Relaxed point defects in GeI4Cu2 (P-3m1)

Each is one defect in a periodic cell, named by the atoms that it adds and removes. Nearby atoms may have rearranged, and its site needn't be the most stable one. Unless it was free, the lattice is the bulk crystal's, which may come from another functional.

One interstitial H atom (Cu14Ge7HI28, charge +1), relaxed in HSE06:
50
Lattice="-8.2927 -7.1817 0 -10.3659 3.5909 0 0 0 -14.1365" pbc="T T T"
Ge -10.371 3.582 -14.133
I -12.41 -4.789 -12.396
I -8.288 -4.778 -12.378
I -14.529 -1.182 -12.395
I -10.356 -1.19 -12.403
I -6.225 -1.192 -12.399
I -2.076 -1.181 -12.384
I -8.285 2.379 -12.382
I -12.422 -2.436 -9.065
I -4.19 -2.44 -9.031
I -10.37 1.101 -9.03
I -6.231 1.1 -9.042
I -10.4 -6.062 -8.868
I -16.556 -2.485 -8.899
I -8.302 -2.497 -8.867
Cu -8.286 -4.886 -7.864
Cu -12.551 -4.78 -7.921
Cu -2.096 -1.4 -7.871
Cu -14.424 -1.216 -7.92
Cu -8.285 2.201 -7.874
Cu -10.419 -1.256 -7.8
Cu -6.207 -1.246 -7.797
H -8.277 -6.082 -6.724
Cu -12.487 -2.385 -6.426
Cu -4.16 -2.361 -6.394
Cu -10.343 1.198 -6.416
Cu -6.157 1.29 -6.413
Cu -16.948 -2.334 -6.25
Cu -8.303 -2.135 -6.264
Cu -9.979 -5.918 -6.239
I -12.302 -4.791 -5.313
I -14.617 -1.213 -5.32
I -2.04 -1.179 -5.25
I -10.471 -1.138 -5.188
I -6.165 -1.083 -5.189
I -8.28 2.42 -5.249
I -8.274 -4.485 -4.856
I -10.38 -6.022 -1.768
I -16.576 -2.428 -1.762
I -12.452 -2.419 -1.773
I -8.3 -2.399 -1.792
I -4.144 -2.427 -1.775
I -10.383 1.183 -1.763
I -6.222 1.188 -1.772
Ge -14.507 -3.599 -0.02
Ge -10.371 -3.6 -0.007
Ge -6.213 -3.599 -0.005
Ge -12.441 -0.004 -0.025
Ge -8.295 0.004 -0.014
Ge -4.148 -0.015 -0.019

One interstitial H atom (Cu14Ge7HI28, atomic moments summing to 0.8 μB), relaxed in HSE06:
50
Lattice="-8.2927 -7.1817 0 -10.3659 3.5909 0 0 0 -14.1365" pbc="T T T"
Ge -18.622 -3.571 -14.13
Ge -6.199 -3.559 -14.107
Ge -8.283 0.026 -14.118
I -12.437 -4.754 -12.407
I -8.27 -4.75 -12.379
I -14.494 -1.161 -12.396
I -10.348 -1.153 -12.381
I -6.217 -1.17 -12.372
I -2.057 -1.192 -12.406
I -8.283 2.451 -12.373
I -10.614 -6.131 -9.214
I -4.186 -2.469 -8.992
I -12.43 -2.419 -9.002
I -6.322 1.063 -9.011
I -16.456 -2.475 -8.902
I -10.396 1.156 -8.894
I -8.311 -2.569 -8.847
Cu -8.455 -5.104 -8.251
Cu -12.522 -4.832 -7.989
Cu -10.367 -1.269 -7.805
Cu -6.211 -1.309 -7.779
Cu -2.152 -1.212 -7.825
Cu -8.278 2.294 -7.781
Cu -14.45 -1.207 -7.75
H -8.65 -6.379 -7.139
Cu -17.494 -2.721 -6.43
Cu -4.137 -2.443 -6.363
Cu -12.401 -2.288 -6.371
Cu -6.092 1.271 -6.42
Cu -9.947 -5.902 -6.221
Cu -8.255 -2.297 -6.243
Cu -10.276 1.337 -6.25
I -12.214 -4.767 -5.384
I -14.453 -1.182 -5.18
I -10.338 -1.096 -5.181
I -6.127 -1.074 -5.194
I -2.067 -1.143 -5.212
I -8.149 2.459 -5.157
I -8.134 -4.508 -4.849
I -12.423 -2.406 -1.767
I -4.131 -2.382 -1.757
I -10.35 1.223 -1.757
I -6.194 1.213 -1.755
I -10.368 -5.971 -1.739
I -16.565 -2.382 -1.739
I -8.276 -2.341 -1.717
Ge -14.494 -3.565 -0.014
Ge -10.364 -3.556 -0.002
Ge -12.423 0.03 -0.017
Ge -4.127 0.019 -0.018

One interstitial H atom (Cu14Ge7HI28, charge -1), relaxed in HSE06:
50
Lattice="-8.2927 -7.1817 0 -10.3659 3.5909 0 0 0 -14.1365" pbc="T T T"
Ge -8.282 -7.166 -12.807
I -12.33 -4.781 -12.473
I -14.586 -1.261 -12.466
I -6.191 -1.203 -12.49
I -10.417 -1.078 -12.458
I -8.295 -4.361 -12.327
I -2.426 -1.363 -12.327
I -7.92 2.2 -12.32
H -18.649 -3.587 -11.202
I -10.384 -6.008 -8.978
I -16.595 -2.417 -8.985
I -12.45 -2.414 -8.982
I -10.378 1.182 -8.979
I -8.303 -2.39 -8.946
I -4.168 -2.424 -8.941
I -6.211 1.176 -8.944
Cu -12.434 -4.793 -7.81
Cu -8.308 -4.811 -7.849
Cu -14.53 -1.242 -7.816
Cu -10.387 -1.201 -7.817
Cu -6.227 -1.213 -7.8
Cu -2.083 -1.217 -7.82
Cu -8.306 2.374 -7.83
Cu -10.353 -5.978 -6.36
Cu -16.576 -2.376 -6.368
Cu -12.432 -2.383 -6.356
Cu -10.354 1.215 -6.357
Cu -8.286 -2.367 -6.334
Cu -4.133 -2.381 -6.328
Cu -6.203 1.211 -6.334
I -12.415 -4.776 -5.197
I -8.281 -4.777 -5.219
I -14.507 -1.191 -5.201
I -10.368 -1.175 -5.202
I -6.207 -1.18 -5.185
I -2.053 -1.179 -5.197
I -8.283 2.415 -5.209
I -12.431 -2.395 -1.888
I -8.276 -2.416 -1.884
I -4.137 -2.377 -1.883
I -6.264 1.187 -1.877
I -10.304 -5.987 -1.718
I -16.611 -2.441 -1.723
I -10.383 1.238 -1.705
Ge -14.547 -3.552 -0.162
Ge -10.373 -3.626 -0.156
Ge -12.394 0.025 -0.15
Ge -6.194 -3.606 -0.12
Ge -8.316 -0.011 -0.106
Ge -4.133 0.039 -0.124
